Relaxed surfaces of Ba2SiGe (Amm2)

Miller indices refer to the conventional cell with roughly a = 4.2 Å, b = 5.0 Å, c = 11.9 Å. A slab's termination, or an adsorbate's site, needn't be the most stable one. Unless it was free, the lattice is the bulk crystal's, which may come from another functional.

A (001) slab (6 Ba, 3 Ge and 3 Si atoms), relaxed in r2SCAN+rVV10 with the first 4 atoms held:
12
Lattice="4.1988 0 0 0 5.053 0 0 0 31.0934" pbc="T T F"
Ba 2.099 2.527 13.882
Si 0 0 14.817
Ge 2.099 0 16.281
Ba 0 2.527 17.211
Ba 2.099 0 7.891
Si 0 2.527 8.837
Ge 2.099 2.527 10.294
Ba 0 0 11.228
Ba 2.099 0 19.863
Si 0 2.527 20.809
Ge 2.099 2.527 22.269
Ba 0 0 23.195
